Relaxed crystal structures

MgNi6Si6 (P6/mmm), relaxed in r2SCAN:
{"group": "P6/mmm", "cell": {"a": 4.856, "c": 7.593}, "sites": [["Mg", "1a", 0, 0, 0], ["Ni", "6i", 0.5, 0, 0.2505], ["Si", "2c", "1/3", "2/3", 0], ["Si", "2d", "1/3", "2/3", 0.5], ["Si", "2e", 0, 0, 0.3462]]}

MgNiZn (Imma), relaxed in r2SCAN:
{"group": "Imma", "cell": {"a": 4.923, "b": 5.085, "c": 6.781}, "sites": [["Mg", "4e", 0, 0.25, 0.1342], ["Ni", "4b", 0, 0, 0.5], ["Zn", "4d", 0.25, 0.25, 0.75]]}

Mg6Ni3Cu (R32), relaxed in r2SCAN:
{"group": "R32", "cell": {"a": 9.597, "c": 11.72}, "sites": [["Mg", "18f", 0.8666, 0.8075, 0.8845], ["Mg", "9d", 0.4243, 0, 0], ["Mg", "9e", 0.8225, 0, 0.5], ["Ni", "18f", 0.7866, 0.0784, 0.2686], ["Cu", "6c", 0, 0, 0.3088]]}

Mg6Ni3Ru (R32), relaxed in r2SCAN:
{"group": "R32", "cell": {"a": 9.594, "c": 11.898}, "sites": [["Mg", "18f", 0.8661, 0.8068, 0.8861], ["Mg", "9d", 0.4264, 0, 0], ["Mg", "9e", 0.8257, 0, 0.5], ["Ni", "18f", 0.7916, 0.0757, 0.2689], ["Ru", "6c", 0, 0, 0.3052]]}

Mg4Ni3Zn3 (P63/mmc), relaxed in r2SCAN:
{"group": "P6_3/mmc", "cell": {"a": 8.236, "c": 5.117}, "sites": [["Mg", "6h", 0.1363, 0.2726, 0.25], ["Mg", "2c", "1/3", "2/3", 0.25], ["Ni", "6g", 0.5, 0, 0], ["Zn", "6h", 0.7739, 0.5478, 0.25]]}

Mg6Ni3Zn (P63/mmc), no spin, relaxed in r2SCAN:
{"group": "P6_3/mmc", "cell": {"a": 8.536, "c": 5.264}, "sites": [["Mg", "6h", 0.1454, 0.2908, 0.25], ["Mg", "6h", 0.7769, 0.5538, 0.25], ["Ni", "6g", 0.5, 0, 0], ["Zn", "2c", "1/3", "2/3", 0.25]]}

Mg5Ni3Zn2 (Cmcm), relaxed in r2SCAN:
{"group": "Cmcm", "cell": {"a": 8.509, "b": 14.25, "c": 5.179}, "sites": [["Mg", "4c", 0, 0.124, 0.25], ["Mg", "8g", 0.22, 0.9329, 0.25], ["Mg", "4c", 0, 0.3297, 0.25], ["Mg", "4c", 0, 0.7767, 0.25], ["Ni", "4b", 0, 0.5, 0], ["Ni", "8d", 0.25, 0.25, 0], ["Zn", "8g", 0.3395, 0.1132, 0.25]]}

Mg5Ni3Zn2 (Cmcm), relaxed in r2SCAN:
{"group": "Cmcm", "cell": {"a": 9.293, "b": 14.103, "c": 4.948}, "sites": [["Mg", "4c", 0, 0.0883, 0.25], ["Mg", "8g", 0.2499, 0.9411, 0.25], ["Mg", "4c", 0, 0.3322, 0.25], ["Mg", "4c", 0, 0.7861, 0.25], ["Ni", "4b", 0, 0.5, 0], ["Zn", "8d", 0.25, 0.25, 0], ["Ni", "8g", 0.3651, 0.1192, 0.25]]}

Mg2NiZn (C2/m), relaxed in r2SCAN:
{"group": "C2/m", "cell": {"a": 14.256, "b": 9.157, "c": 5.002, "beta": 88.94}, "sites": [["Mg", "4i", 0.0985, 0, 0.2542], ["Mg", "8j", 0.9394, 0.2364, 0.2449], ["Mg", "4i", 0.3325, 0, 0.2387], ["Mg", "4i", 0.7784, 0, 0.2531], ["Ni", "2b", 0, 0.5, 0], ["Zn", "2d", 0, 0.5, 0.5], ["Zn", "4e", 0.25, 0.25, 0], ["Zn", "4f", 0.25, 0.25, 0.5], ["Ni", "8j", 0.1169, 0.3564, 0.2495]]}

MgNiGa (Imma), relaxed in r2SCAN:
{"group": "Imma", "cell": {"a": 5.057, "b": 5.072, "c": 6.737}, "sites": [["Mg", "4e", 0, 0.25, 0.1358], ["Ni", "4b", 0, 0, 0.5], ["Ga", "4d", 0.25, 0.25, 0.75]]}

Mg5Ni3Ga2 (Cmcm), no spin, relaxed in r2SCAN:
{"group": "Cmcm", "cell": {"a": 9.774, "b": 13.515, "c": 5.041}, "sites": [["Mg", "4c", 0, 0.0757, 0.25], ["Mg", "8g", 0.2664, 0.9441, 0.25], ["Mg", "4c", 0, 0.3254, 0.25], ["Mg", "4c", 0, 0.8006, 0.25], ["Ni", "4b", 0, 0.5, 0], ["Ga", "8d", 0.25, 0.25, 0], ["Ni", "8g", 0.3716, 0.1264, 0.25]]}
